Relaxed structures from a DFT study of these cases:
- HfCl4 adsorbed on a full inhibitor layer of aniline (bound by aniline + OH* → C6H6N* + H2O; 4.3 per nm²) on amorphous InGaZnO4 with 6.9 OH per nm²
- the reaction [C6H6N]* + HfCl4 → Cl* + [C6H6N]HfCl3 at a full inhibitor layer of aniline (bound by aniline + OH* → C6H6N* + H2O; 4.3 per nm²) on amorphous InGaZnO4 with 6.9 OH per nm²
- the reaction O-H* + HfCl4 → O-HfCl3* + HCl at a full inhibitor layer of aniline (bound by aniline + OH* → C6H6N* + H2O; 4.3 per nm²) on amorphous InGaZnO4 with 6.9 OH per nm²
- the reaction HfCl4 → HfCl3* + Cl* at a full inhibitor layer of aniline (bound by aniline + OH* → C6H6N* + H2O; 4.3 per nm²) on amorphous InGaZnO4 with 6.9 OH per nm²
- HfCl4 adsorbed on a full inhibitor layer of aniline (bound by aniline + OH* → C6H6N* + H2O; 4.3 per nm²), less one molecule per cell, on amorphous InGaZnO4 with 6.9 OH per nm²
- the reaction HfCl4 → HfCl3* + Cl* at a full inhibitor layer of aniline (bound by aniline + OH* → C6H6N* + H2O; 4.3 per nm²), less one molecule per cell, on amorphous InGaZnO4 with 6.9 OH per nm²
- the reaction [C6H6N]* + HfCl4 → Cl* + [C6H6N]HfCl3 at a full inhibitor layer of aniline (bound by aniline + OH* → C6H6N* + H2O; 4.3 per nm²), less one molecule per cell, on amorphous InGaZnO4 with 6.9 OH per nm²
- the reaction O-H* + HfCl4 → O-HfCl3* + HCl at a full inhibitor layer of aniline (bound by aniline + OH* → C6H6N* + H2O; 4.3 per nm²), less one molecule per cell, on amorphous InGaZnO4 with 6.9 OH per nm²

They can include metastable forms and reference structures, such as a clean host or a free molecule. Learned potentials proposed many of the starting structures, and made any amorphous part.

A slab (C30Cl4Ga12H39HfIn12N5O50Zn12), relaxed in r2SCAN+rVV10 with the first 49 atoms held:
165
Lattice="10.829 0 0 0.3179 10.7511 0 0 0 30" pbc="T T F"
H 6.159 1.301 6.038
H 9.985 6.903 6
O 6.706 1.677 6.732
H 1.831 8.44 6.737
O 10.09 6.826 6.95
O 8.868 9.608 7.05
H 6.772 5.285 7.134
O 2.513 8.651 7.381
H 3.297 10.146 7.561
Zn 3.717 7.121 7.902
Zn 6.086 3.032 8.03
O 6.423 4.947 7.963
O 2.601 5.678 8.016
In 7.698 0.346 8.124
Zn 0.766 6.134 8.088
Ga 9.493 8.29 8.071
O 3.888 10.652 8.162
O 5.386 7.717 8.442
O 4.489 2.702 9.114
O 0.259 7.92 9.051
O 1.716 3.176 9.243
Zn 1.709 9.127 9.236
Ga 4.83 9.322 9.173
O 7.258 2.042 9.269
In 2.622 1.39 9.402
H 9.552 5.044 9.396
O 10.501 5.272 9.447
O 6.345 10.305 9.376
O 8.415 7.617 9.45
In 3.377 4.463 9.578
In 6.727 6.307 9.645
O 9.246 10.389 9.787
O 0.994 0.127 9.881
O 3.435 8.629 10.243
In 5.629 1.426 10.6
O 8.09 4.944 10.619
O 4.987 5.459 10.582
Ga 10.218 0.599 10.681
O 9.913 2.411 10.734
Zn 8.079 2.971 10.749
In 10.23 7.105 10.838
In 7.68 9.351 10.783
In 0.573 3.853 10.89
O 3.678 0.929 11.12
O 2.184 5.177 11.183
Zn 4.381 7.154 11.381
O 6.287 7.765 11.385
O 6.467 2.804 11.964
Zn 2.419 8.977 11.968
O 0.559 8.527 11.828
O 6.565 0.072 11.975
O 1.527 2.386 12.248
O 10.422 5.541 12.203
Zn 5.686 4.582 12.284
Ga 8.699 4.99 12.43
O 8.754 8.309 12.461
O 10.01 0.337 12.557
Ga 2.916 1.248 12.853
O 3.304 7.352 12.914
Ga 7.097 7.543 13.078
Ga 10.271 9.322 13.084
O 8.95 3.326 13.197
O 7.189 5.716 13.201
In 2.279 5.425 13.267
O 3.052 10.17 13.254
In 6.548 1.296 13.582
In 10.755 2.162 13.62
O 4.25 4.645 13.626
O 4.433 1.71 13.906
O 6.016 8.429 14.25
Zn 4.101 8.607 14.169
O 1.046 4.045 14.624
H 1.012 7.509 14.645
O 1.535 1.291 14.703
O 11.037 9.146 14.732
Ga 4.745 3.327 14.772
O 1.312 6.583 14.761
O 6.611 3.011 14.944
Zn 1.859 10.155 14.885
Ga 8.388 3.492 14.983
O 7.781 10.745 14.959
O 9.568 2.171 15.51
O 9.124 5.084 15.469
Ga 6.942 9.246 15.637
Ga 0.218 5.402 15.754
H 3.748 5.91 15.846
O 8.283 8.02 15.836
O 3.24 9.146 15.838
Zn 8.775 0.617 16.219
In 1.703 2.665 16.262
H 3.948 9.624 16.313
Zn 10.204 8.619 16.432
H 6.344 1.349 16.489
N 3.886 3.291 16.488
Ga 8.586 6.408 16.677
C 3.796 5.712 16.913
O 10.394 6.772 16.943
H 4.266 2.478 16.981
H 2.015 0.202 17.106
N 5.803 9.639 17.093
O 0.75 4.292 17.237
C 3.927 4.408 17.383
H 3.501 7.756 17.419
H 10.643 0.036 17.504
C 6.264 1.156 17.55
N 10.071 10.27 17.498
N 1.703 1.031 17.602
H 5.512 8.805 17.596
C 3.68 6.765 17.816
H 1.069 4.775 18.009
N 7.405 5.848 18.002
C 6.088 10.669 17.998
H 6.936 3.124 18.067
H 6.524 6.345 18.068
C 6.573 2.174 18.449
H 9.491 4.245 18.436
H 8.783 8.241 18.744
C 3.98 4.176 18.758
H 2.364 9.446 18.781
C 9.62 10.22 18.861
C 1.871 0.834 18.964
H 4.075 3.161 19.126
C 7.851 5.405 19.232
C 3.728 6.533 19.186
H 10.019 1.442 19.291
C 8.971 4.561 19.335
C 8.981 9.099 19.379
C 5.852 10.523 19.369
H 1.668 2.904 19.51
C 2.36 10.285 19.474
C 9.551 0.555 19.703
C 3.884 5.232 19.652
H 5.445 9.588 19.741
C 6.372 1.998 19.81
C 1.817 1.893 19.879
H 3.614 7.356 19.882
C 5.825 0.798 20.254
H 6.309 6.408 20.348
C 7.182 5.769 20.416
H 6.622 2.788 20.508
Cl 0.481 6.796 20.475
H 10.283 3.477 20.628
C 9.42 4.133 20.572
H 3.916 5.028 20.717
C 8.643 9.047 20.726
C 2.477 10.064 20.835
C 9.239 0.489 21.049
H 8.158 8.16 21.115
C 1.955 1.664 21.24
H 2.576 9.05 21.205
H 5.634 0.648 21.31
C 7.633 5.338 21.646
C 8.946 10.104 21.572
C 2.124 0.375 21.734
H 9.469 1.331 21.692
C 8.779 4.537 21.749
H 1.921 2.504 21.923
H 7.101 5.631 22.542
H 8.702 10.047 22.625
H 9.051 4.1 22.703
Hf 10.898 6.399 22.728
H 2.212 0.197 22.798
Cl 0.855 4.361 23.524
Cl 1.725 7.753 23.614
Cl 9.086 7.237 23.926

A slab (C30Cl4Ga12H39HfIn12N5O50Zn12), relaxed in r2SCAN+rVV10 with the first 49 atoms held:
165
Lattice="10.829 0 0 0.3179 10.7511 0 0 0 30" pbc="T T F"
H 6.159 1.301 6.038
H 9.985 6.903 6
O 6.706 1.677 6.732
H 1.831 8.44 6.737
O 10.09 6.826 6.95
O 8.868 9.608 7.05
H 6.772 5.285 7.134
O 2.513 8.651 7.381
H 3.297 10.146 7.561
Zn 3.717 7.121 7.902
Zn 6.086 3.032 8.03
O 6.423 4.947 7.963
O 2.601 5.678 8.016
In 7.698 0.346 8.124
Zn 0.766 6.134 8.088
Ga 9.493 8.29 8.071
O 3.888 10.652 8.162
O 5.386 7.717 8.442
O 4.489 2.702 9.114
O 0.259 7.92 9.051
O 1.716 3.176 9.243
Zn 1.709 9.127 9.236
Ga 4.83 9.322 9.173
O 7.258 2.042 9.269
In 2.622 1.39 9.402
H 9.552 5.044 9.396
O 10.501 5.272 9.447
O 6.345 10.305 9.376
O 8.415 7.617 9.45
In 3.377 4.463 9.578
In 6.727 6.307 9.645
O 9.246 10.389 9.787
O 0.994 0.127 9.881
O 3.435 8.629 10.243
In 5.629 1.426 10.6
O 8.09 4.944 10.619
O 4.987 5.459 10.582
Ga 10.218 0.599 10.681
O 9.913 2.411 10.734
Zn 8.079 2.971 10.749
In 10.23 7.105 10.838
In 7.68 9.351 10.783
In 0.573 3.853 10.89
O 3.678 0.929 11.12
O 2.184 5.177 11.183
Zn 4.381 7.154 11.381
O 6.287 7.765 11.385
O 6.467 2.804 11.964
Zn 2.419 8.977 11.968
O 0.561 8.527 11.824
O 6.565 0.072 11.976
O 10.42 5.539 12.205
O 1.526 2.382 12.258
Zn 5.684 4.583 12.285
Ga 8.696 4.989 12.431
O 8.757 8.311 12.46
O 10.008 0.339 12.558
Ga 2.918 1.244 12.844
O 3.305 7.354 12.917
Ga 7.101 7.545 13.08
Ga 10.277 9.324 13.081
O 8.94 3.325 13.203
O 7.184 5.717 13.2
In 2.27 5.427 13.267
O 3.036 10.176 13.259
In 6.556 1.302 13.579
In 10.748 2.167 13.625
O 4.239 4.638 13.619
O 4.432 1.697 13.901
O 6.016 8.445 14.24
Zn 4.101 8.617 14.165
O 1.019 4.051 14.615
H 1.012 7.516 14.64
O 1.506 1.29 14.735
O 11.053 9.141 14.724
Ga 4.729 3.316 14.762
O 1.306 6.588 14.761
O 6.598 3.015 14.944
Zn 1.868 10.16 14.911
O 7.473 0.013 14.964
Ga 8.375 3.502 14.989
O 9.563 2.19 15.527
O 9.104 5.098 15.47
Ga 6.957 9.254 15.621
Ga 0.193 5.414 15.741
H 3.765 5.883 15.807
O 8.293 8.019 15.789
O 3.267 9.167 15.847
Zn 8.778 0.633 16.236
In 1.655 2.673 16.271
H 3.986 9.637 16.315
Zn 10.201 8.622 16.408
H 6.317 1.359 16.486
N 3.851 3.271 16.468
Ga 8.566 6.425 16.683
C 3.797 5.693 16.876
O 10.38 6.781 16.944
H 4.229 2.459 16.963
N 5.842 9.63 17.1
O 0.729 4.319 17.236
H 2.062 0.259 17.259
C 3.896 4.39 17.356
H 3.547 7.748 17.366
H 10.643 0.031 17.514
C 6.25 1.167 17.547
N 10.072 10.261 17.495
H 5.58 8.789 17.606
N 1.652 1.087 17.682
C 3.703 6.755 17.77
H 1.107 4.822 17.966
N 7.364 5.902 17.992
H 6.476 6.387 18.024
C 6.123 10.663 18.002
H 6.843 3.164 18.056
C 6.519 2.201 18.441
H 9.461 4.337 18.508
C 3.925 4.164 18.733
H 9.048 8.107 18.772
C 9.621 10.18 18.859
C 1.806 1.028 19.057
H 3.983 3.15 19.11
C 3.748 6.531 19.14
H 2.686 9.702 19.077
C 7.768 5.454 19.247
H 9.79 1.477 19.272
H 1.244 3.071 19.411
C 8.889 4.622 19.387
C 9.113 8.998 19.388
C 5.92 10.506 19.377
C 3.862 5.229 19.616
C 9.421 0.546 19.688
C 2.5 10.581 19.689
C 6.328 2.024 19.804
H 3.671 7.362 19.832
H 5.568 9.551 19.756
C 1.551 2.14 19.875
C 5.849 0.798 20.256
H 6.201 6.46 20.32
C 7.054 5.798 20.406
H 6.545 2.828 20.497
C 9.266 4.151 20.636
Cl 0.702 6.833 20.614
H 10.133 3.504 20.717
H 3.901 5.032 20.682
C 8.754 8.926 20.73
C 9.084 0.465 21.028
H 8.377 7.989 21.122
C 2.624 10.51 21.066
H 5.675 0.643 21.314
C 1.677 2.059 21.253
H 2.943 9.578 21.522
C 7.432 5.311 21.649
C 8.906 10.03 21.557
H 9.194 1.342 21.656
C 8.542 4.482 21.778
C 2.056 0.869 21.867
H 1.473 2.937 21.856
H 6.856 5.591 22.524
H 8.637 9.968 22.605
H 8.837 4.101 22.747
Hf 1.399 6.921 22.793
Cl 3.709 7.081 22.845
H 2.153 0.809 22.943
Cl 0.816 4.977 23.885
Cl 0.497 8.723 23.901

A slab (C30Ga12H39In12N5O50Zn12), relaxed in r2SCAN+rVV10 with the first 49 atoms held:
160
Lattice="10.829 0 0 0.3179 10.7511 0 0 0 30" pbc="T T F"
H 6.159 1.301 6.038
H 9.985 6.903 6
O 6.706 1.677 6.732
H 1.831 8.44 6.737
O 10.09 6.826 6.95
O 8.868 9.608 7.05
H 6.772 5.285 7.134
O 2.513 8.651 7.381
H 3.297 10.146 7.561
Zn 3.717 7.121 7.902
Zn 6.086 3.032 8.03
O 6.423 4.947 7.963
O 2.601 5.678 8.016
In 7.698 0.346 8.124
Zn 0.766 6.134 8.088
Ga 9.493 8.29 8.071
O 3.888 10.652 8.162
O 5.386 7.717 8.442
O 4.489 2.702 9.114
O 0.259 7.92 9.051
O 1.716 3.176 9.243
Zn 1.709 9.127 9.236
Ga 4.83 9.322 9.173
O 7.258 2.042 9.269
In 2.622 1.39 9.402
H 9.552 5.044 9.396
O 10.501 5.272 9.447
O 6.345 10.305 9.376
O 8.415 7.617 9.45
In 3.377 4.463 9.578
In 6.727 6.307 9.645
O 9.246 10.389 9.787
O 0.994 0.127 9.881
O 3.435 8.629 10.243
In 5.629 1.426 10.6
O 8.09 4.944 10.619
O 4.987 5.459 10.582
Ga 10.218 0.599 10.681
O 9.913 2.411 10.734
Zn 8.079 2.971 10.749
In 10.23 7.105 10.838
In 7.68 9.351 10.783
In 0.573 3.853 10.89
O 3.678 0.929 11.12
O 2.184 5.177 11.183
Zn 4.381 7.154 11.381
O 6.287 7.765 11.385
O 6.467 2.804 11.964
Zn 2.419 8.977 11.968
O 0.559 8.515 11.874
O 6.567 0.072 11.981
O 1.542 2.372 12.205
O 10.414 5.535 12.207
Zn 5.686 4.579 12.289
Ga 8.694 4.973 12.446
O 8.759 8.311 12.443
O 9.998 0.344 12.527
Ga 2.924 1.252 12.866
O 3.297 7.34 12.905
Ga 7.115 7.541 13.079
Ga 10.251 9.335 13.083
O 8.925 3.281 13.17
O 7.182 5.715 13.198
In 2.308 5.419 13.271
O 3.053 10.163 13.266
In 10.766 2.156 13.547
In 6.535 1.287 13.595
O 4.276 4.651 13.664
O 4.436 1.72 13.919
Zn 4.128 8.64 14.101
O 6.012 8.462 14.202
O 1.596 1.301 14.64
O 1.038 4.047 14.55
Ga 4.757 3.325 14.815
O 1.312 6.605 14.779
O 10.806 9.552 14.811
Zn 1.824 10.169 14.881
O 7.425 0.026 15.026
O 6.617 2.966 14.994
Ga 8.405 3.398 14.977
O 9.132 5.03 15.338
H 1.826 7.26 15.276
O 9.66 2.115 15.454
O 8.304 7.972 15.609
Ga 6.958 9.225 15.615
Ga 0.192 5.349 15.697
O 3.055 8.908 15.747
Zn 9.086 0.378 15.955
H 3.907 5.952 16.003
In 1.622 2.617 16.227
H 3.745 9.251 16.346
Zn 10.233 8.491 16.351
N 3.822 3.282 16.497
Ga 8.507 6.366 16.491
H 6.264 1.13 16.778
O 10.318 6.677 16.892
H 4.174 2.465 17.006
C 3.654 5.689 17.028
N 5.733 9.35 17.042
O 0.61 4.201 17.183
H 2.206 0.24 17.262
C 3.671 4.353 17.429
H 6.252 6.264 17.533
H 5.555 8.446 17.469
N 10.041 10.086 17.489
N 1.683 1.03 17.628
N 7.147 5.799 17.602
H 3.192 7.697 17.585
H 10.932 10.56 17.651
C 5.857 0.896 17.756
H 0.977 4.661 17.948
C 3.261 6.675 17.931
C 5.727 10.345 18.028
H 9.243 4.324 18.346
H 6.198 2.866 18.524
C 5.82 1.873 18.743
H 9.372 7.798 18.716
C 3.355 4.039 18.756
C 9.381 9.949 18.758
C 7.369 5.269 18.866
H 2.157 9.486 18.922
C 1.436 0.848 18.98
H 8.982 1.311 19.124
H 3.364 3.003 19.071
C 8.513 4.502 19.132
C 2.906 6.355 19.236
C 9.086 8.687 19.27
C 5.22 10.072 19.304
H 0.876 2.882 19.389
C 8.766 0.325 19.522
H 4.871 9.068 19.532
C 2.973 5.029 19.648
C 1.875 10.321 19.558
H 5.559 6.062 19.71
C 1.022 1.896 19.814
C 6.443 5.463 19.9
H 2.578 7.131 19.917
C 5.308 1.592 20.005
C 4.843 0.311 20.272
C 8.711 3.952 20.39
C 8.51 8.551 20.529
H 9.591 3.346 20.565
H 2.711 4.751 20.663
C 8.218 0.187 20.788
H 5.284 2.363 20.765
H 8.292 7.559 20.908
C 1.631 10.115 20.905
H 4.428 0.074 21.245
C 0.801 1.684 21.168
C 6.65 4.903 21.152
H 1.719 9.115 21.316
C 8.243 9.677 21.296
H 8.002 1.077 21.368
C 7.786 4.144 21.412
C 0.946 0.422 21.731
H 0.502 2.519 21.793
H 5.916 5.07 21.934
H 7.803 9.575 22.281
H 7.948 3.708 22.39
H 0.755 0.26 22.784

A slab (C30Ga12H39In12N5O50Zn12), relaxed in r2SCAN+rVV10 with the first 49 atoms held:
160
Lattice="10.829 0 0 0.3179 10.7511 0 0 0 30" pbc="T T F"
H 6.159 1.301 6.038
H 9.985 6.903 6
O 6.706 1.677 6.732
H 1.831 8.44 6.737
O 10.09 6.826 6.95
O 8.868 9.608 7.05
H 6.772 5.285 7.134
O 2.513 8.651 7.381
H 3.297 10.146 7.561
Zn 3.717 7.121 7.902
Zn 6.086 3.032 8.03
O 6.423 4.947 7.963
O 2.601 5.678 8.016
In 7.698 0.346 8.124
Zn 0.766 6.134 8.088
Ga 9.493 8.29 8.071
O 3.888 10.652 8.162
O 5.386 7.717 8.442
O 4.489 2.702 9.114
O 0.259 7.92 9.051
O 1.716 3.176 9.243
Zn 1.709 9.127 9.236
Ga 4.83 9.322 9.173
O 7.258 2.042 9.269
In 2.622 1.39 9.402
H 9.552 5.044 9.396
O 10.501 5.272 9.447
O 6.345 10.305 9.376
O 8.415 7.617 9.45
In 3.377 4.463 9.578
In 6.727 6.307 9.645
O 9.246 10.389 9.787
O 0.994 0.127 9.881
O 3.435 8.629 10.243
In 5.629 1.426 10.6
O 8.09 4.944 10.619
O 4.987 5.459 10.582
Ga 10.218 0.599 10.681
O 9.913 2.411 10.734
Zn 8.079 2.971 10.749
In 10.23 7.105 10.838
In 7.68 9.351 10.783
In 0.573 3.853 10.89
O 3.678 0.929 11.12
O 2.184 5.177 11.183
Zn 4.381 7.154 11.381
O 6.287 7.765 11.385
O 6.467 2.804 11.964
Zn 2.419 8.977 11.968
O 0.564 8.529 11.811
O 6.566 0.074 11.982
O 1.528 2.378 12.249
O 10.417 5.537 12.204
Zn 5.681 4.582 12.288
Ga 8.695 4.985 12.434
O 8.762 8.31 12.451
O 10.006 0.337 12.556
Ga 2.919 1.246 12.847
O 3.3 7.352 12.912
Ga 7.107 7.546 13.079
Ga 10.283 9.32 13.069
O 8.931 3.31 13.193
O 7.182 5.717 13.197
In 2.28 5.423 13.266
O 3.047 10.174 13.258
In 6.536 1.306 13.586
In 10.749 2.165 13.611
O 4.25 4.651 13.637
O 4.421 1.716 13.916
O 6.016 8.453 14.227
Zn 4.102 8.61 14.159
O 1.026 4.039 14.602
H 1.019 7.504 14.629
O 1.509 1.285 14.723
O 11.071 9.137 14.704
Ga 4.726 3.331 14.792
O 1.307 6.576 14.758
Zn 1.882 10.158 14.913
O 7.445 0.041 15
O 6.593 3.005 14.966
Ga 8.369 3.483 14.982
O 9.103 5.092 15.406
O 9.574 2.185 15.519
Ga 6.956 9.253 15.613
Ga 0.182 5.393 15.717
O 8.309 8.026 15.706
O 3.256 9.129 15.843
H 3.78 5.932 15.885
Zn 8.831 0.602 16.207
In 1.633 2.658 16.269
H 3.983 9.564 16.333
Zn 10.214 8.596 16.368
N 3.833 3.295 16.491
H 6.266 1.293 16.577
Ga 8.539 6.426 16.599
C 3.671 5.711 16.944
O 10.351 6.757 16.912
H 4.205 2.488 16.999
N 5.825 9.534 17.098
O 0.661 4.281 17.221
H 2.11 0.26 17.27
C 3.763 4.397 17.4
H 3.238 7.735 17.438
N 10.085 10.217 17.475
H 10.978 10.726 17.525
C 6.104 1.089 17.627
H 5.579 8.67 17.573
N 1.658 1.074 17.676
N 7.257 5.88 17.818
H 6.356 6.34 17.796
C 3.374 6.737 17.837
H 1.047 4.777 17.953
C 6.01 10.558 18.032
H 6.57 3.097 18.208
H 9.389 4.417 18.451
C 6.256 2.116 18.553
C 3.619 4.136 18.765
H 9.528 7.921 18.768
C 9.605 10.072 18.828
H 2.454 9.619 19.044
C 1.643 0.962 19.057
H 3.686 3.116 19.124
C 7.591 5.428 19.09
H 9.318 1.433 19.219
C 3.199 6.471 19.191
C 8.746 4.659 19.293
H 1.082 3 19.435
C 9.354 8.811 19.364
C 5.73 10.36 19.39
C 9.134 0.447 19.635
C 3.34 5.165 19.651
H 5.402 9.381 19.727
C 2.228 10.477 19.673
C 5.98 1.905 19.897
C 1.319 2.044 19.888
H 2.945 7.271 19.876
H 5.881 6.299 20.058
C 6.774 5.7 20.197
C 5.545 0.646 20.3
H 6.104 2.709 20.612
C 9.066 4.187 20.557
H 9.954 3.578 20.682
H 3.217 4.934 20.704
C 8.965 8.678 20.693
C 8.769 0.31 20.964
C 2.189 10.34 21.05
H 8.781 7.687 21.093
H 5.312 0.462 21.342
C 1.297 1.901 21.267
C 7.102 5.221 21.457
H 2.386 9.37 21.495
C 8.839 9.802 21.499
H 8.664 1.198 21.577
C 8.252 4.462 21.652
C 1.572 0.676 21.865
H 1.054 2.76 21.885
H 6.454 5.451 22.296
H 8.55 9.698 22.538
H 8.508 4.089 22.636
H 1.543 0.568 22.941

A slab (C30Cl3Ga12H38HfIn12N5O50Zn12), relaxed in r2SCAN+rVV10 with the first 49 atoms held:
163
Lattice="10.829 0 0 0.3179 10.7511 0 0 0 30" pbc="T T F"
H 6.159 1.301 6.038
H 9.985 6.903 6
O 6.706 1.677 6.732
H 1.831 8.44 6.737
O 10.09 6.826 6.95
O 8.868 9.608 7.05
H 6.772 5.285 7.134
O 2.513 8.651 7.381
H 3.297 10.146 7.561
Zn 3.717 7.121 7.902
Zn 6.086 3.032 8.03
O 6.423 4.947 7.963
O 2.601 5.678 8.016
In 7.698 0.346 8.124
Zn 0.766 6.134 8.088
Ga 9.493 8.29 8.071
O 3.888 10.652 8.162
O 5.386 7.717 8.442
O 4.489 2.702 9.114
O 0.259 7.92 9.051
O 1.716 3.176 9.243
Zn 1.709 9.127 9.236
Ga 4.83 9.322 9.173
O 7.258 2.042 9.269
In 2.622 1.39 9.402
H 9.552 5.044 9.396
O 10.501 5.272 9.447
O 6.345 10.305 9.376
O 8.415 7.617 9.45
In 3.377 4.463 9.578
In 6.727 6.307 9.645
O 9.246 10.389 9.787
O 0.994 0.127 9.881
O 3.435 8.629 10.243
In 5.629 1.426 10.6
O 8.09 4.944 10.619
O 4.987 5.459 10.582
Ga 10.218 0.599 10.681
O 9.913 2.411 10.734
Zn 8.079 2.971 10.749
In 10.23 7.105 10.838
In 7.68 9.351 10.783
In 0.573 3.853 10.89
O 3.678 0.929 11.12
O 2.184 5.177 11.183
Zn 4.381 7.154 11.381
O 6.287 7.765 11.385
O 6.467 2.804 11.964
Zn 2.419 8.977 11.968
O 0.541 8.538 11.864
O 6.548 0.06 11.974
O 10.419 5.542 12.196
O 1.516 2.358 12.298
Zn 5.668 4.564 12.279
Ga 8.692 5 12.407
O 8.739 8.303 12.477
O 10.002 0.363 12.566
Ga 2.922 1.225 12.82
O 3.333 7.367 12.927
Ga 7.083 7.524 13.057
Ga 10.236 9.353 13.113
O 8.955 3.383 13.244
O 7.178 5.7 13.203
In 2.277 5.457 13.262
O 2.981 10.185 13.308
In 6.586 1.278 13.586
O 4.193 4.557 13.56
In 10.753 2.194 13.696
O 4.443 1.633 13.853
Zn 4.119 8.646 14.201
O 6.061 8.38 14.291
O 1.013 4.072 14.594
H 0.904 7.557 14.632
Ga 4.68 3.234 14.721
O 1.185 6.618 14.675
O 10.907 9.185 14.804
O 1.407 1.326 14.919
O 6.577 3.012 14.899
Zn 1.774 10.187 14.939
O 7.946 10.701 14.87
Ga 8.315 3.617 14.993
H 4.959 5.569 15.432
O 9.522 2.353 15.586
O 9.004 5.221 15.614
Ga 10.973 5.401 15.649
Ga 6.96 9.321 15.625
O 3.064 8.999 15.79
Zn 8.78 0.741 16.188
H 2.733 8.237 16.292
In 1.625 2.811 16.413
O 8.199 8.156 16.385
N 3.885 3.308 16.453
C 5.003 5.491 16.516
H 6.624 1.593 16.593
Zn 10.138 8.833 16.598
H 5.905 7.409 16.707
N 5.602 10.039 16.656
H 4.778 9.463 16.796
H 4.13 2.446 16.949
O 10.481 6.922 16.919
Ga 8.605 6.471 16.987
H 2.095 0.335 17.222
C 4.454 4.405 17.189
C 5.576 6.531 17.238
O 0.708 4.537 17.269
H 10.676 0.261 17.553
C 6.326 1.275 17.587
N 10.077 10.55 17.572
C 5.526 0.128 17.729
N 1.905 1.184 17.745
Cl 2.56 7.099 18.136
H 9.008 4.495 18.308
H 7.155 3.008 18.532
C 4.507 4.367 18.583
N 8.953 5.464 18.628
C 5.613 6.502 18.624
C 6.566 2.108 18.674
Hf 0.488 6.038 18.666
H 8.013 9.261 18.704
C 9.544 10.746 18.888
H 2.112 9.568 18.953
C 5.277 10.622 18.981
C 1.994 0.958 19.104
H 4.103 3.511 19.106
H 4.663 9.738 19.105
H 6.002 7.348 19.174
H 10.545 1.629 19.336
C 5.096 5.401 19.294
C 8.49 9.977 19.366
H 2.134 3.029 19.623
C 2.241 10.408 19.628
C 9.781 0.966 19.718
C 5.994 1.842 19.908
C 8.354 5.455 19.926
Cl 10.702 8.008 19.862
C 5.173 0.728 20.045
C 2.117 2.019 20.005
H 8.077 7.575 20.047
H 8.607 3.333 20.164
H 5.135 5.355 20.376
C 8.261 4.253 20.622
C 7.962 6.631 20.557
H 6.163 2.507 20.744
Cl 0.789 4.833 20.684
C 8.087 10.096 20.686
H 4.7 0.515 20.996
H 7.268 9.486 21.046
C 2.309 10.185 20.992
C 9.401 1.056 21.051
C 2.165 1.796 21.371
H 2.232 9.17 21.362
C 8.406 0.228 21.549
H 9.894 1.782 21.688
C 2.111 0.501 21.879
C 7.773 4.225 21.92
C 7.464 6.599 21.851
H 2.24 2.646 22.04
H 7.17 7.526 22.329
H 7.727 3.278 22.444
C 7.361 5.397 22.541
H 8.106 0.287 22.589
H 2.139 0.327 22.948
H 6.978 5.377 23.554
